Relaxed structures: Pbcn Mo2C(101) on R-3m CuAlO2(01-12)

2 cells of Mo2C(101) on 5 of CuAlO2(01-12), with [010] along [01-1-1]; the film is strained by +0.8% and −2.7% in the plane and +1.2% along its normal. The learned potential PET-MAD placed the film on the substrate, for up to three pairs of terminations. DFT then relaxed up to 6 Å on each side of the interface, with the rest of the substrate held and the rest of the film rigid, and the same atoms of each slab alone.

The interface (40 Al, 28 C, 40 Cu, 56 Mo and 80 O atoms), relaxed in r2SCAN+rVV10:
244
Lattice="0 5.8806 0 -14.1716 0 0 0 0 44.8" pbc="T T F"
O -12.755 2.818 7.261
O -9.921 2.818 7.261
O -7.087 2.818 7.261
O -4.253 2.818 7.261
O -1.418 2.818 7.261
Cu -12.754 1.032 7.749
Cu -9.92 1.032 7.749
Cu -7.086 1.032 7.749
Cu -4.251 1.032 7.749
Cu -1.417 1.032 7.749
Al -11.338 3.791 7.825
Al -8.504 3.791 7.825
Al -5.669 3.791 7.825
Al -2.835 3.791 7.825
Al -0.001 3.791 7.825
O -12.755 5.087 8.17
O -9.921 5.087 8.17
O -7.087 5.087 8.17
O -4.252 5.087 8.17
O -1.418 5.087 8.17
O -11.338 3.541 9.659
O -8.504 3.541 9.659
O -5.67 3.541 9.659
O -2.835 3.541 9.659
O -0.001 3.541 9.659
Cu -11.336 1.752 10.13
Cu -8.502 1.752 10.13
Cu -5.668 1.752 10.13
Cu -2.833 1.752 10.13
Cu 0.001 1.752 10.13
Al -12.755 4.711 10.1
Al -9.921 4.711 10.1
Al -7.087 4.711 10.1
Al -4.253 4.711 10.1
Al -1.418 4.711 10.1
O -11.338 5.853 10.608
O -8.503 5.853 10.608
O -5.669 5.853 10.608
O -2.835 5.853 10.608
O 0 5.853 10.608
O -12.755 4.255 11.956
O -9.92 4.255 11.956
O -7.086 4.255 11.956
O -4.252 4.255 11.956
O -1.417 4.255 11.956
Cu -12.754 2.466 12.466
Cu -9.92 2.466 12.466
Cu -7.086 2.466 12.466
Cu -4.252 2.466 12.466
Cu -1.417 2.466 12.466
Al -11.337 5.406 12.466
Al -8.503 5.406 12.466
Al -5.669 5.406 12.466
Al -2.834 5.406 12.466
Al 0 5.406 12.466
O -12.754 0.677 12.984
O -9.92 0.677 12.984
O -7.086 0.677 12.984
O -4.252 0.677 12.984
O -1.417 0.677 12.984
O -11.337 4.937 14.305
O -8.503 4.937 14.305
O -5.669 4.937 14.305
O -2.834 4.937 14.305
O 0 4.937 14.305
Al -12.754 0.208 14.823
Al -9.92 0.208 14.823
Al -7.086 0.208 14.823
Al -4.252 0.208 14.823
Al -1.417 0.208 14.823
Cu -11.337 3.148 14.823
Cu -8.503 3.148 14.823
Cu -5.669 3.148 14.823
Cu -2.834 3.148 14.823
Cu 0 3.148 14.823
O -11.337 1.36 15.342
O -8.503 1.36 15.342
O -5.669 1.36 15.342
O -2.834 1.36 15.342
O 0 1.36 15.342
O -12.754 5.62 16.663
O -9.92 5.62 16.663
O -7.086 5.62 16.663
O -4.252 5.62 16.663
O -1.417 5.62 16.663
Al -11.337 0.891 17.181
Al -8.503 0.891 17.181
Al -5.669 0.891 17.181
Al -2.834 0.891 17.181
Al 0 0.891 17.181
Cu -12.754 3.832 17.181
Cu -9.92 3.832 17.181
Cu -7.086 3.832 17.181
Cu -4.252 3.832 17.181
Cu -1.417 3.832 17.181
O -12.754 2.043 17.699
O -9.92 2.043 17.699
O -7.086 2.043 17.699
O -4.252 2.043 17.699
O -1.417 2.043 17.699
O -11.337 0.422 19.021
O -8.503 0.422 19.021
O -5.669 0.422 19.021
O -2.834 0.422 19.021
O 0 0.422 19.021
Al -12.754 1.574 19.539
Al -9.92 1.574 19.539
Al -7.086 1.574 19.539
Al -4.252 1.574 19.539
Al -1.417 1.574 19.539
Cu -11.337 4.515 19.539
Cu -8.503 4.515 19.539
Cu -5.669 4.515 19.539
Cu -2.834 4.515 19.539
Cu 0 4.515 19.539
O -8.515 2.718 20.04
O -5.66 2.72 20.034
O -14.168 2.732 20.063
O -11.347 2.725 20.066
O -2.824 2.724 20.06
O -12.766 1.13 21.424
O -9.931 1.108 21.39
O -7.08 1.108 21.377
O -4.248 1.117 21.388
O -1.402 1.133 21.418
Cu -7.079 5.196 21.735
Cu -9.925 5.194 21.797
Cu -4.262 5.205 21.775
Al -8.51 2.234 21.891
Al -5.661 2.248 21.881
Al -14.17 2.312 21.91
Al -11.327 2.259 21.929
Al -2.843 2.26 21.928
Cu -12.767 5.219 21.876
Cu -1.393 5.223 21.858
O -7.088 3.435 22.241
O -4.258 3.46 22.332
O -12.743 3.445 22.423
O -9.916 3.447 22.368
O -1.421 3.457 22.401
O -8.471 1.926 23.75
O -11.309 1.873 23.813
O -5.672 1.926 23.8
O -2.882 1.927 23.779
O -0.005 1.911 23.879
Al -7.088 3.133 24.018
Cu -0.016 0.105 24.202
Al -9.823 3.089 24.201
Al -1.535 3.07 24.235
Al -4.311 3.164 24.164
Al -12.652 3.088 24.264
O -5.762 4.358 24.479
O -0.055 4.182 24.59
O -11.188 4.194 24.744
O -8.389 4.192 24.816
O -2.92 4.152 24.916
Cu -11.621 0.285 25.039
Cu -5.131 0.305 25.13
Cu -2.439 0.103 25.449
Cu -8.872 0.071 25.477
Mo -6.782 4.396 26.444
Mo -14.024 1.415 26.632
C -8.961 1.577 26.634
C -1.891 1.56 26.589
C -12.562 2.879 26.553
C -5.345 2.954 26.649
Mo -13.896 4.499 26.588
Mo -6.879 1.505 26.742
Mo -11.209 4.457 26.989
Mo -10.946 1.636 27.121
Mo -3.867 1.622 27.15
Mo -3.942 4.462 27.097
Mo -1.717 3.068 28.148
Mo -8.787 0.091 28.244
Mo -8.816 3.082 28.159
Mo -1.673 0.138 28.257
C -10.876 0.046 28.449
C -3.771 0.074 28.51
C -7.329 4.487 28.487
C -0.228 4.493 28.558
Mo -5.887 0.102 28.724
Mo -12.917 3.02 28.724
Mo -12.956 0.11 28.762
Mo -5.847 3.058 28.774
Mo -10.737 4.46 29.939
Mo -3.644 4.453 29.936
Mo -10.718 1.508 30.002
Mo -3.642 1.518 30.018
C -12.807 1.549 30.247
C -5.729 1.539 30.24
C -9.264 3.016 30.205
C -2.174 3.015 30.205
Mo -7.822 1.52 30.501
Mo -0.731 1.526 30.508
Mo -7.779 4.467 30.546
Mo -0.688 4.456 30.564
Mo -12.634 0.09 31.744
Mo -5.548 0.09 31.744
Mo -12.674 3.032 31.712
Mo -5.588 3.032 31.712
C -7.637 0.09 32.001
C -0.551 0.09 32.001
C -11.177 4.47 32.003
C -4.091 4.47 32.003
Mo -9.725 0.102 32.253
Mo -2.639 0.102 32.253
Mo -9.687 3.036 32.295
Mo -2.601 3.036 32.295
Mo -7.46 1.513 33.504
Mo -0.375 1.513 33.504
Mo -7.51 4.469 33.473
Mo -0.424 4.469 33.473
C -9.554 1.543 33.749
C -2.468 1.543 33.749
C -13.119 3.025 33.795
C -6.033 3.025 33.795
Mo -11.635 1.547 34.011
Mo -4.55 1.547 34.011
Mo -11.64 4.473 34.049
Mo -4.554 4.473 34.049
Mo -9.382 0.12 35.285
Mo -2.296 0.12 35.285
Mo -9.458 3.007 35.266
Mo -2.372 3.007 35.266
C -11.482 0.107 35.514
C -4.397 0.107 35.514
C -7.934 4.468 35.536
C -0.848 4.468 35.536
Mo -13.562 0.101 35.74
Mo -6.476 0.101 35.74
Mo -13.504 3.052 35.867
Mo -6.418 3.052 35.867
Mo -11.212 4.362 36.792
Mo -4.126 4.362 36.792
Mo -11.424 1.622 36.929
Mo -4.338 1.622 36.929
C -13.457 1.491 37.322
C -6.371 1.491 37.322
Mo -8.39 1.448 37.367
Mo -1.305 1.448 37.367
Mo -8.571 4.502 37.424
Mo -1.486 4.502 37.424
C -9.883 2.916 37.578
C -2.797 2.916 37.578

The strained slab of Pbcn Mo2C(101) alone (28 C and 56 Mo atoms), relaxed in r2SCAN+rVV10:
84
Lattice="0 5.8806 0 -14.1716 0 0 0 0 25.6" pbc="T T F"
C -12.462 2.938 7.189
C -5.376 2.938 7.188
Mo -13.727 4.554 7.386
Mo -6.641 4.554 7.386
Mo -13.992 1.526 7.506
C -8.939 1.524 7.469
Mo -6.906 1.526 7.506
C -1.854 1.524 7.469
Mo -10.927 1.629 7.848
Mo -3.841 1.629 7.848
Mo -11.107 4.342 8.065
Mo -4.021 4.342 8.065
Mo -8.814 3.1 8.944
Mo -1.728 3.1 8.944
Mo -8.789 0.126 9.053
Mo -1.703 0.126 9.053
C -10.862 0.145 9.28
C -3.776 0.145 9.28
C -7.307 4.511 9.265
C -0.221 4.511 9.265
Mo -12.957 0.158 9.52
Mo -5.871 0.158 9.519
Mo -12.906 3.035 9.516
Mo -5.821 3.036 9.516
Mo -10.703 4.507 10.75
Mo -3.617 4.507 10.75
Mo -10.723 1.572 10.796
Mo -3.637 1.572 10.796
C -12.81 1.576 11.048
C -5.724 1.576 11.048
C -9.242 3.049 11.002
C -2.157 3.049 11.003
Mo -7.814 1.551 11.312
Mo -0.729 1.551 11.312
Mo -7.755 4.499 11.338
Mo -0.669 4.499 11.338
Mo -12.63 0.127 12.545
Mo -5.544 0.127 12.545
Mo -12.67 3.069 12.512
Mo -5.584 3.069 12.512
C -7.633 0.127 12.801
C -0.547 0.127 12.801
C -11.173 4.507 12.803
C -4.087 4.507 12.803
Mo -9.721 0.139 13.053
Mo -2.635 0.139 13.053
Mo -9.683 3.073 13.095
Mo -2.597 3.073 13.095
Mo -7.456 1.55 14.304
Mo -0.37 1.55 14.304
Mo -7.506 4.506 14.274
Mo -0.42 4.506 14.274
C -9.55 1.58 14.549
C -2.464 1.58 14.549
C -13.115 3.062 14.595
C -6.029 3.062 14.595
Mo -11.631 1.585 14.811
Mo -4.546 1.585 14.811
Mo -11.636 4.51 14.849
Mo -4.55 4.51 14.849
Mo -9.378 0.157 16.085
Mo -2.292 0.157 16.085
Mo -9.454 3.044 16.066
Mo -2.368 3.044 16.066
C -11.478 0.144 16.315
C -4.392 0.144 16.315
C -7.93 4.505 16.336
C -0.844 4.505 16.336
Mo -13.558 0.138 16.54
Mo -6.472 0.138 16.54
Mo -13.499 3.089 16.667
Mo -6.414 3.089 16.667
Mo -11.208 4.399 17.593
Mo -4.122 4.399 17.593
Mo -11.419 1.659 17.73
Mo -4.334 1.659 17.73
C -13.452 1.528 18.122
C -6.367 1.528 18.122
Mo -8.386 1.485 18.167
Mo -1.3 1.485 18.167
Mo -8.567 4.539 18.224
Mo -1.481 4.539 18.224
C -9.879 2.953 18.378
C -2.793 2.953 18.378

The interface (40 Al, 28 C, 40 Cu, 56 Mo and 80 O atoms), relaxed in r2SCAN+rVV10:
244
Lattice="0 5.8806 0 -14.1716 0 0 0 0 44.8" pbc="T T F"
O -12.755 2.818 7.108
O -9.921 2.818 7.108
O -7.087 2.818 7.108
O -4.253 2.818 7.108
O -1.418 2.818 7.108
Cu -12.754 1.032 7.596
Cu -9.92 1.032 7.596
Cu -7.086 1.032 7.596
Cu -4.251 1.032 7.596
Cu -1.417 1.032 7.596
Al -11.338 3.791 7.673
Al -8.504 3.791 7.673
Al -5.669 3.791 7.673
Al -2.835 3.791 7.673
Al -0.001 3.791 7.673
O -12.755 5.087 8.018
O -9.921 5.087 8.018
O -7.087 5.087 8.018
O -4.252 5.087 8.018
O -1.418 5.087 8.018
O -11.338 3.541 9.506
O -8.504 3.541 9.506
O -5.67 3.541 9.506
O -2.835 3.541 9.506
O -0.001 3.541 9.506
Al -12.755 4.711 9.948
Al -9.921 4.711 9.948
Al -7.087 4.711 9.948
Al -4.253 4.711 9.948
Al -1.418 4.711 9.948
Cu -11.336 1.752 9.978
Cu -8.502 1.752 9.978
Cu -5.668 1.752 9.978
Cu -2.833 1.752 9.978
Cu 0.001 1.752 9.978
O -11.338 5.853 10.455
O -8.503 5.853 10.455
O -5.669 5.853 10.455
O -2.835 5.853 10.455
O 0 5.853 10.455
O -12.755 4.255 11.804
O -9.92 4.255 11.804
O -7.086 4.255 11.804
O -4.252 4.255 11.804
O -1.417 4.255 11.804
Cu -12.754 2.466 12.313
Cu -9.92 2.466 12.313
Cu -7.086 2.466 12.313
Cu -4.252 2.466 12.313
Cu -1.417 2.466 12.313
Al -11.337 5.406 12.313
Al -8.503 5.406 12.313
Al -5.669 5.406 12.313
Al -2.834 5.406 12.313
Al 0 5.406 12.313
O -12.754 0.677 12.832
O -9.92 0.677 12.832
O -7.086 0.677 12.832
O -4.252 0.677 12.832
O -1.417 0.677 12.832
O -11.337 4.937 14.153
O -8.503 4.937 14.153
O -5.669 4.937 14.153
O -2.834 4.937 14.153
O 0 4.937 14.153
Al -12.754 0.208 14.671
Al -9.92 0.208 14.671
Al -7.086 0.208 14.671
Al -4.252 0.208 14.671
Al -1.417 0.208 14.671
Cu -11.337 3.148 14.671
Cu -8.503 3.148 14.671
Cu -5.669 3.148 14.671
Cu -2.834 3.148 14.671
Cu 0 3.148 14.671
O -11.337 1.36 15.189
O -8.503 1.36 15.189
O -5.669 1.36 15.189
O -2.834 1.36 15.189
O 0 1.36 15.189
O -12.754 5.62 16.51
O -9.92 5.62 16.51
O -7.086 5.62 16.51
O -4.252 5.62 16.51
O -1.417 5.62 16.51
Al -11.337 0.891 17.029
Al -8.503 0.891 17.029
Al -5.669 0.891 17.029
Al -2.834 0.891 17.029
Al 0 0.891 17.029
Cu -12.754 3.832 17.029
Cu -9.92 3.832 17.029
Cu -7.086 3.832 17.029
Cu -4.252 3.832 17.029
Cu -1.417 3.832 17.029
O -12.754 2.043 17.547
O -9.92 2.043 17.547
O -7.086 2.043 17.547
O -4.252 2.043 17.547
O -1.417 2.043 17.547
O -11.337 0.422 18.868
O -8.503 0.422 18.868
O -5.669 0.422 18.868
O -2.834 0.422 18.868
O 0 0.422 18.868
Al -12.754 1.574 19.386
Al -9.92 1.574 19.386
Al -7.086 1.574 19.386
Al -4.252 1.574 19.386
Al -1.417 1.574 19.386
Cu -11.337 4.515 19.386
Cu -8.503 4.515 19.386
Cu -5.669 4.515 19.386
Cu -2.834 4.515 19.386
Cu 0 4.515 19.386
O -11.341 2.728 19.907
O -8.51 2.725 19.902
O -5.669 2.733 19.893
O -2.827 2.732 19.905
O -0.006 2.733 19.908
O -12.775 1.111 21.233
O -9.927 1.079 21.222
O -7.077 1.103 21.213
O -4.248 1.122 21.232
O -1.419 1.117 21.247
Cu -7.133 5.178 21.625
Al -11.339 2.252 21.743
Al -5.676 2.305 21.73
Cu -12.789 5.207 21.743
Cu -9.936 5.172 21.742
Cu -4.214 5.21 21.699
Al -8.514 2.228 21.754
Al -2.823 2.276 21.757
Al -0.01 2.274 21.757
Cu -1.411 5.217 21.794
O -7.126 3.427 22.222
O -4.235 3.429 22.223
O -12.771 3.427 22.274
O -9.926 3.396 22.276
O -1.401 3.428 22.307
O -11.373 1.768 23.535
O -8.46 1.731 23.562
O -5.684 1.85 23.576
O -2.835 1.828 23.626
Cu -5.808 5.874 23.617
O -0.022 1.813 23.66
Al -9.905 2.828 24.133
Al -12.739 2.91 24.073
Al -7.165 2.994 24.095
Al -4.256 2.987 24.077
Cu -0.128 5.869 24.122
Cu -2.888 0.06 24.218
Al -1.411 2.999 24.193
Cu -10.617 0.18 24.427
O -5.706 4.121 24.402
O -2.846 4.108 24.553
O -11.367 3.955 24.727
O -8.584 3.954 24.744
O -14.091 4.068 24.773
Cu -8.253 0.28 25.024
Mo -12.48 5.301 25.987
Mo -5.38 5.374 26.007
Mo -10.149 4.264 26.583
C -12.361 1.34 26.735
Mo -3.131 4.271 26.721
C -1.713 5.81 26.733
Mo -10.248 1.345 26.836
C -5.226 1.406 26.809
Mo -3.148 1.426 26.83
C -8.759 5.805 26.892
Mo -0.274 4.339 27.23
Mo -0.197 1.285 27.312
Mo -7.212 1.319 27.363
Mo -7.26 4.443 27.398
Mo -12.097 2.83 28.272
Mo -5.004 2.799 28.399
Mo -12.11 5.763 28.45
Mo -4.982 5.794 28.518
C -7.107 2.849 28.729
C -0.019 2.846 28.664
C -10.642 4.283 28.66
C -3.546 4.297 28.782
Mo -2.059 5.755 28.949
Mo -9.227 2.804 28.958
Mo -2.143 2.786 28.965
Mo -9.199 5.775 29.033
Mo -14.051 1.395 30.192
Mo -6.966 1.409 30.235
Mo -14.068 4.318 30.156
Mo -6.98 4.341 30.172
C -9.058 1.39 30.494
C -1.956 1.368 30.469
C -12.601 5.773 30.505
C -5.515 5.79 30.53
Mo -11.145 1.41 30.738
Mo -4.044 1.411 30.75
Mo -11.108 4.329 30.752
Mo -4.021 4.334 30.799
Mo -8.877 2.831 31.989
Mo -1.792 2.831 31.989
Mo -8.918 5.77 31.957
Mo -1.832 5.77 31.957
C -10.966 2.831 32.246
C -3.881 2.831 32.246
C -7.421 4.332 32.248
C -0.335 4.332 32.248
Mo -13.054 2.819 32.497
Mo -5.968 2.819 32.497
Mo -13.016 5.765 32.54
Mo -5.931 5.765 32.54
Mo -10.845 4.341 33.697
Mo -3.759 4.341 33.697
Mo -10.795 1.427 33.765
Mo -3.709 1.427 33.765
C -12.877 1.374 34.032
C -5.792 1.374 34.032
C -9.364 5.783 34.017
C -2.278 5.783 34.017
Mo -7.869 1.373 34.242
Mo -0.784 1.373 34.242
Mo -7.893 4.323 34.289
Mo -0.807 4.323 34.289
Mo -12.69 2.823 35.559
Mo -5.604 2.823 35.559
Mo -12.689 5.758 35.567
Mo -5.603 5.758 35.567
C -7.729 2.837 35.746
C -0.644 2.837 35.746
Mo -9.833 2.83 35.911
Mo -2.747 2.83 35.911
C -11.242 4.301 35.871
C -4.156 4.301 35.871
Mo -9.774 5.746 36.053
Mo -2.689 5.746 36.053
Mo -7.468 4.515 36.997
Mo -0.382 4.515 36.997
Mo -7.75 1.392 37.167
Mo -0.664 1.392 37.167
Mo -11.842 1.436 37.534
Mo -4.756 1.436 37.534
C -9.786 1.46 37.493
C -2.7 1.46 37.493
C -13.263 0.035 37.698
C -6.177 0.035 37.698

The strained slab of Pbcn Mo2C(101) alone (28 C and 56 Mo atoms), relaxed in r2SCAN+rVV10:
84
Lattice="0 5.8806 0 -14.1716 0 0 0 0 25.6" pbc="T T F"
Mo -12.434 5.32 6.926
Mo -5.349 5.321 6.925
C -8.815 5.801 7.619
C -1.729 5.801 7.619
C -12.372 1.326 7.708
C -5.286 1.327 7.708
Mo -10.242 4.325 7.709
Mo -3.156 4.325 7.709
Mo -10.236 1.423 7.821
Mo -3.15 1.424 7.821
Mo -7.321 1.264 8.291
Mo -0.235 1.264 8.291
Mo -7.33 4.487 8.351
Mo -0.244 4.487 8.351
Mo -12.157 2.767 9.302
Mo -5.072 2.767 9.302
Mo -12.155 5.748 9.392
Mo -5.07 5.748 9.392
C -7.155 2.832 9.643
C -0.069 2.832 9.643
C -10.685 4.268 9.697
C -3.599 4.268 9.697
Mo -9.273 2.758 9.892
Mo -2.188 2.758 9.892
Mo -9.209 5.743 9.959
Mo -2.123 5.742 9.959
Mo -14.109 4.303 11.126
Mo -7.023 4.303 11.126
Mo -14.101 1.379 11.156
Mo -7.016 1.379 11.157
C -9.101 1.362 11.431
C -2.015 1.362 11.431
C -12.653 5.767 11.456
C -5.567 5.767 11.456
Mo -11.195 1.385 11.702
Mo -4.11 1.385 11.702
Mo -11.169 4.316 11.741
Mo -4.084 4.316 11.741
Mo -8.927 2.812 12.944
Mo -1.841 2.812 12.944
Mo -8.967 5.75 12.912
Mo -1.881 5.75 12.912
C -11.016 2.812 13.201
C -3.93 2.812 13.201
C -7.47 4.313 13.202
C -0.384 4.313 13.202
Mo -13.103 2.799 13.452
Mo -6.018 2.799 13.452
Mo -13.066 5.746 13.495
Mo -5.98 5.746 13.495
Mo -10.844 1.407 14.72
Mo -3.758 1.407 14.72
Mo -10.894 4.322 14.651
Mo -3.808 4.322 14.651
C -12.927 1.355 14.987
C -5.841 1.355 14.987
C -9.413 5.764 14.972
C -2.327 5.764 14.972
Mo -7.919 1.353 15.197
Mo -0.833 1.353 15.197
Mo -7.942 4.304 15.244
Mo -0.856 4.304 15.244
Mo -12.739 2.804 16.514
Mo -5.654 2.804 16.514
Mo -12.738 5.739 16.522
Mo -5.653 5.739 16.522
C -7.779 2.817 16.701
C -0.693 2.817 16.701
C -11.291 4.282 16.825
C -4.206 4.282 16.825
Mo -9.882 2.811 16.866
Mo -2.797 2.811 16.866
Mo -9.824 5.727 17.008
Mo -2.738 5.727 17.008
Mo -7.517 4.495 17.952
Mo -0.431 4.495 17.952
Mo -7.799 1.373 18.122
Mo -0.713 1.373 18.122
C -9.835 1.441 18.448
C -2.749 1.441 18.448
Mo -11.891 1.417 18.488
Mo -4.806 1.417 18.488
C -13.312 0.016 18.653
C -6.226 0.016 18.653

The interface (40 Al, 28 C, 40 Cu, 56 Mo and 80 O atoms), relaxed in r2SCAN+rVV10:
244
Lattice="0 5.8806 0 -14.1716 0 0 0 0 44.8" pbc="T T F"
O -12.755 2.818 6.997
O -9.921 2.818 6.997
O -7.087 2.818 6.997
O -4.253 2.818 6.997
O -1.418 2.818 6.997
Cu -12.754 1.032 7.485
Cu -9.92 1.032 7.485
Cu -7.086 1.032 7.485
Cu -4.251 1.032 7.485
Cu -1.417 1.032 7.485
Al -11.338 3.791 7.562
Al -8.504 3.791 7.562
Al -5.669 3.791 7.562
Al -2.835 3.791 7.562
Al -0.001 3.791 7.562
O -12.755 5.087 7.907
O -9.921 5.087 7.907
O -7.087 5.087 7.907
O -4.252 5.087 7.907
O -1.418 5.087 7.907
O -11.338 3.541 9.395
O -8.504 3.541 9.395
O -5.67 3.541 9.395
O -2.835 3.541 9.395
O -0.001 3.541 9.395
Al -12.755 4.711 9.837
Al -9.921 4.711 9.837
Al -7.087 4.711 9.837
Al -4.253 4.711 9.837
Al -1.418 4.711 9.837
Cu -11.336 1.752 9.867
Cu -8.502 1.752 9.867
Cu -5.668 1.752 9.867
Cu -2.833 1.752 9.867
Cu 0.001 1.752 9.867
O -11.338 5.853 10.344
O -8.503 5.853 10.344
O -5.669 5.853 10.344
O -2.835 5.853 10.344
O 0 5.853 10.344
O -12.755 4.255 11.693
O -9.92 4.255 11.693
O -7.086 4.255 11.693
O -4.252 4.255 11.693
O -1.417 4.255 11.693
Cu -12.754 2.466 12.202
Cu -9.92 2.466 12.202
Cu -7.086 2.466 12.202
Cu -4.252 2.466 12.202
Cu -1.417 2.466 12.202
Al -11.337 5.406 12.202
Al -8.503 5.406 12.202
Al -5.669 5.406 12.202
Al -2.834 5.406 12.202
Al 0 5.406 12.202
O -12.754 0.677 12.72
O -9.92 0.677 12.72
O -7.086 0.677 12.72
O -4.252 0.677 12.72
O -1.417 0.677 12.72
O -11.337 4.937 14.042
O -8.503 4.937 14.042
O -5.669 4.937 14.042
O -2.834 4.937 14.042
O 0 4.937 14.042
Al -12.754 0.208 14.56
Al -9.92 0.208 14.56
Al -7.086 0.208 14.56
Al -4.252 0.208 14.56
Al -1.417 0.208 14.56
Cu -11.337 3.148 14.56
Cu -8.503 3.148 14.56
Cu -5.669 3.148 14.56
Cu -2.834 3.148 14.56
Cu 0 3.148 14.56
O -11.337 1.36 15.078
O -8.503 1.36 15.078
O -5.669 1.36 15.078
O -2.834 1.36 15.078
O 0 1.36 15.078
O -12.754 5.62 16.399
O -9.92 5.62 16.399
O -7.086 5.62 16.399
O -4.252 5.62 16.399
O -1.417 5.62 16.399
Al -11.337 0.891 16.918
Al -8.503 0.891 16.918
Al -5.669 0.891 16.918
Al -2.834 0.891 16.918
Al 0 0.891 16.918
Cu -12.754 3.832 16.918
Cu -9.92 3.832 16.918
Cu -7.086 3.832 16.918
Cu -4.252 3.832 16.918
Cu -1.417 3.832 16.918
O -12.754 2.043 17.436
O -9.92 2.043 17.436
O -7.086 2.043 17.436
O -4.252 2.043 17.436
O -1.417 2.043 17.436
O -11.337 0.422 18.757
O -8.503 0.422 18.757
O -5.669 0.422 18.757
O -2.834 0.422 18.757
O 0 0.422 18.757
Al -12.754 1.574 19.275
Al -9.92 1.574 19.275
Al -7.086 1.574 19.275
Al -4.252 1.574 19.275
Al -1.417 1.574 19.275
Cu -11.337 4.515 19.275
Cu -8.503 4.515 19.275
Cu -5.669 4.515 19.275
Cu -2.834 4.515 19.275
Cu 0 4.515 19.275
O -14.151 2.727 19.776
O -11.333 2.727 19.808
O -8.51 2.73 19.808
O -5.686 2.728 19.78
O -2.834 2.72 19.766
O -12.751 1.113 21.148
O -7.092 1.127 21.146
O -4.265 1.123 21.113
O -1.402 1.121 21.105
O -9.919 1.119 21.161
Cu -4.272 5.217 21.519
Cu -1.395 5.214 21.502
Al -2.834 2.245 21.617
Al -14.167 2.288 21.615
Al -5.678 2.291 21.631
Cu -12.745 5.205 21.634
Cu -7.092 5.222 21.63
Al -11.341 2.265 21.671
Al -8.492 2.286 21.669
Cu -9.928 5.213 21.652
O -4.259 3.456 22.019
O -1.41 3.451 21.996
O -12.735 3.421 22.155
O -9.935 3.426 22.171
O -7.091 3.45 22.162
O -5.628 1.934 23.506
O -2.817 1.91 23.453
O -0.066 1.89 23.509
O -8.488 1.844 23.57
O -11.354 1.857 23.605
Al -4.175 3.116 23.83
Al -1.476 3.197 23.82
Cu -0.064 0.107 23.94
Cu -8.514 0.028 23.979
Al -12.844 3.076 24.039
Al -9.9 3.072 24.007
Cu -11.358 0.064 24.136
Al -7.036 3.132 24.076
Cu -5.629 0.231 24.288
O -2.848 4.201 24.346
O -0.069 4.23 24.29
O -5.54 4.251 24.402
O -8.512 4.147 24.476
O -11.345 4.119 24.589
Cu -2.891 0.023 25.048
C -13.225 2.588 26.147
C -6.474 2.609 26.15
Mo -7.706 1.071 26.295
C -9.74 1.176 26.284
Mo -0.578 1.243 26.322
C -2.691 1.345 26.322
Mo -5.191 4.166 26.52
Mo -11.733 1.226 26.66
Mo -4.774 1.413 26.749
Mo -11.943 4.108 26.668
Mo -9.738 2.783 27.748
Mo -2.631 2.827 27.756
Mo -2.639 5.699 27.831
C -8.28 4.204 27.925
C -1.175 4.235 27.904
Mo -9.683 5.69 27.902
C -11.811 5.649 28.035
C -4.731 5.627 27.978
Mo -13.901 2.774 28.195
Mo -13.919 5.662 28.241
Mo -6.858 2.751 28.264
Mo -6.818 5.615 28.285
Mo -11.648 1.25 29.531
Mo -4.555 1.256 29.515
Mo -11.631 4.203 29.504
Mo -4.548 4.216 29.491
C -13.738 1.27 29.732
C -6.641 1.248 29.767
C -10.172 2.732 29.762
C -3.082 2.747 29.772
Mo -8.717 1.225 30.035
Mo -1.639 1.236 30.019
Mo -8.672 4.158 30.097
Mo -1.596 4.192 30.068
Mo -13.581 2.767 31.235
Mo -6.482 2.762 31.244
Mo -13.543 5.717 31.291
Mo -6.456 5.708 31.306
C -12.089 4.194 31.544
C -5.003 4.194 31.544
C -8.549 5.695 31.543
C -1.463 5.695 31.543
Mo -10.599 2.76 31.837
Mo -3.513 2.76 31.837
Mo -10.636 5.707 31.794
Mo -3.551 5.707 31.794
Mo -8.386 1.253 33.036
Mo -1.3 1.253 33.036
Mo -8.412 4.191 33.002
Mo -1.326 4.191 33.002
C -10.479 1.267 33.296
C -3.393 1.267 33.296
C -14.006 2.752 33.288
C -6.921 2.752 33.288
Mo -12.565 1.243 33.59
Mo -5.479 1.243 33.59
Mo -12.537 4.191 33.613
Mo -5.452 4.191 33.613
Mo -10.36 2.754 34.788
Mo -3.275 2.754 34.788
Mo -10.311 5.763 34.843
Mo -3.225 5.763 34.843
C -8.873 4.233 35.032
C -1.788 4.233 35.032
C -12.42 5.674 35.103
C -5.334 5.674 35.103
Mo -7.431 2.717 35.329
Mo -0.346 2.717 35.329
Mo -7.418 5.744 35.432
Mo -0.332 5.744 35.432
Mo -12.259 1.354 36.458
Mo -5.174 1.354 36.458
Mo -12.215 4.086 36.458
Mo -5.13 4.086 36.458
Mo -9.324 1.181 36.958
C -7.204 1.235 37.026
Mo -2.239 1.181 36.958
C -0.119 1.235 37.026
C -10.747 2.703 37.038
C -3.662 2.703 37.038
Mo -9.325 4.177 37.007
Mo -2.239 4.177 37.007
Mo -7.115 3.084 37.793
Mo -0.029 3.084 37.793
